Relaxed crystal structures

In2TeS4 (I4/m), relaxed in r2SCAN+rVV10:
{"group": "I4/m", "cell": {"a": 7.276, "c": 6.757}, "sites": [["In", "4d", 0, 0.5, 0.25], ["Te", "2a", 0, 0, 0], ["S", "8h", 0.1811, 0.3242, 0]]}

Bi4As2S3 (P-3m1), relaxed in r2SCAN+rVV10:
{"group": "P-3m1", "cell": {"a": 4.08, "c": 16.91}, "sites": [["S", "1a", 0, 0, 0], ["Bi", "2d", "1/3", "2/3", 0.1065], ["S", "2d", "1/3", "2/3", 0.8096], ["Bi", "2c", 0, 0, 0.3485], ["As", "2d", "1/3", "2/3", 0.4356]]}
